Relaxed surfaces of AuScO2 (R-3m)

Miller indices refer to the conventional cell with roughly a = 3.2 Å, c = 18.1 Å. A slab's termination, or an adsorbate's site, needn't be the most stable one. Unless it was free, the lattice is the bulk crystal's, which may come from another functional.

A (01-12) slab (6 Au, 12 O and 6 Sc atoms), relaxed in r2SCAN:
24
Lattice="3.2366 0 0 0 6.365 0 0 0 29.4977" pbc="T T F"
O 0 2.819 7.565
Au 0 4.766 8.116
Sc 1.618 1.795 8.173
O 0 0.383 8.591
O 1.618 1.911 10.201
Sc 0 0.604 10.689
Au 1.618 3.861 10.791
O 1.618 5.816 11.352
O 0 1.123 12.779
Au 0 3.074 13.404
Sc 1.618 6.302 13.426
O 0 5.035 13.999
O 1.618 0.289 15.498
Au 1.618 2.25 16.094
Sc 0 5.386 16.071
O 1.618 4.201 16.719
O 0 5.873 18.146
Au 0 1.463 18.707
Sc 1.618 4.72 18.809
O 0 3.413 19.297
O 1.618 4.941 20.906
Sc 0 3.529 21.325
Au 1.618 0.558 21.382
O 1.618 2.505 21.933
